Relaxed structures: Be(0001) on MgO(110) (rock salt structure)

The metal film is strained to fit the substrate, and the learned potential PET-MAD placed it. DFT then relaxed the substrate's upper half and the film's two nearest planes, with the rest of the film rigid.

The substrate's slab alone (36 Mg and 36 O atoms), relaxed in r2SCAN+rVV10:
72
Lattice="5.9329 0 0 0 12.5857 0 0 0 26.2194" pbc="T T F"
O 2.964 2.1 5.5
O 5.93 2.1 5.5
O 2.964 6.295 5.5
O 5.93 6.295 5.5
O 2.964 10.49 5.5
O 5.93 10.49 5.5
Mg 2.964 0 5.569
Mg 5.93 0 5.569
Mg 2.964 4.195 5.569
Mg 5.93 4.195 5.569
Mg 2.964 8.39 5.569
Mg 5.93 8.39 5.569
O 1.481 0 6.916
O 4.448 0 6.916
Mg 1.482 2.097 6.87
Mg 4.449 2.097 6.87
O 1.481 4.196 6.916
O 4.448 4.196 6.916
Mg 1.482 6.293 6.87
Mg 4.449 6.293 6.87
O 1.481 8.391 6.916
O 4.448 8.391 6.916
Mg 1.482 10.488 6.87
Mg 4.449 10.488 6.87
Mg 0 0 8.44
Mg 2.966 0 8.44
O 0 2.098 8.44
O 2.966 2.098 8.44
Mg 0 4.195 8.44
Mg 2.966 4.195 8.44
O 0 6.293 8.44
O 2.966 6.293 8.44
Mg 0 8.39 8.44
Mg 2.966 8.39 8.44
O 0 10.488 8.44
O 2.966 10.488 8.44
O 1.482 0 9.888
O 4.449 0 9.888
Mg 1.482 2.098 9.871
Mg 4.449 2.098 9.871
O 1.482 4.195 9.888
O 4.449 4.195 9.888
Mg 1.482 6.293 9.871
Mg 4.449 6.293 9.871
O 1.482 8.39 9.888
O 4.449 8.39 9.888
Mg 1.482 10.488 9.871
Mg 4.449 10.488 9.871
O 2.965 2.098 11.402
O 5.931 2.098 11.402
O 2.965 6.293 11.402
O 5.931 6.293 11.402
O 2.965 10.488 11.402
O 5.931 10.488 11.402
Mg 2.965 0 11.456
Mg 5.931 0 11.456
Mg 2.965 4.195 11.456
Mg 5.931 4.195 11.456
Mg 2.965 8.39 11.456
Mg 5.931 8.39 11.456
Mg 1.481 2.098 12.739
Mg 4.448 2.098 12.739
Mg 1.481 6.293 12.739
Mg 4.448 6.293 12.739
Mg 1.481 10.488 12.739
Mg 4.448 10.488 12.739
O 1.481 0 12.82
O 4.448 0 12.82
O 1.481 4.195 12.82
O 4.448 4.195 12.82
O 1.481 8.39 12.82
O 4.448 8.39 12.82

The strained film alone (68 Be atoms), relaxed in r2SCAN+rVV10:
68
Lattice="5.9329 0 0 0 12.5857 0 0 0 26.2194" pbc="T T F"
Be 1.803 0.627 14.995
Be 3.897 1.367 14.995
Be 0.058 2.108 14.995
Be 2.152 2.848 14.995
Be 4.246 3.588 14.995
Be 0.407 4.329 14.995
Be 2.501 5.069 14.995
Be 4.595 5.809 14.995
Be 0.756 6.55 14.995
Be 2.85 7.29 14.995
Be 4.944 8.03 14.995
Be 1.105 8.771 14.995
Be 3.199 9.511 14.995
Be 5.293 10.251 14.995
Be 1.454 10.992 14.995
Be 3.548 11.732 14.995
Be 5.642 12.472 14.995
Be 4.375 0.172 16.847
Be 0.536 0.913 16.847
Be 2.63 1.653 16.847
Be 4.724 2.393 16.847
Be 0.885 3.134 16.847
Be 2.979 3.874 16.847
Be 5.073 4.614 16.847
Be 1.234 5.355 16.847
Be 3.328 6.095 16.847
Be 5.422 6.835 16.847
Be 1.583 7.576 16.847
Be 3.677 8.316 16.847
Be 5.771 9.056 16.847
Be 1.932 9.797 16.847
Be 4.026 10.537 16.847
Be 0.187 11.277 16.847
Be 2.281 12.018 16.847
Be 1.8 0.629 18.668
Be 3.894 1.37 18.668
Be 0.055 2.11 18.668
Be 2.149 2.85 18.668
Be 4.243 3.591 18.668
Be 0.404 4.331 18.668
Be 2.498 5.071 18.668
Be 4.592 5.812 18.668
Be 0.753 6.552 18.668
Be 2.847 7.292 18.668
Be 4.941 8.033 18.668
Be 1.102 8.773 18.668
Be 3.196 9.513 18.668
Be 5.29 10.254 18.668
Be 1.451 10.994 18.668
Be 3.545 11.734 18.668
Be 5.639 12.475 18.668
Be 4.36 0.136 20.453
Be 0.521 0.876 20.453
Be 2.615 1.617 20.453
Be 4.709 2.357 20.453
Be 0.87 3.097 20.453
Be 2.964 3.838 20.453
Be 5.058 4.578 20.453
Be 1.219 5.318 20.453
Be 3.313 6.059 20.453
Be 5.407 6.799 20.453
Be 1.568 7.539 20.453
Be 3.662 8.28 20.453
Be 5.756 9.02 20.453
Be 1.917 9.76 20.453
Be 4.011 10.501 20.453
Be 0.172 11.241 20.453
Be 2.266 11.981 20.453
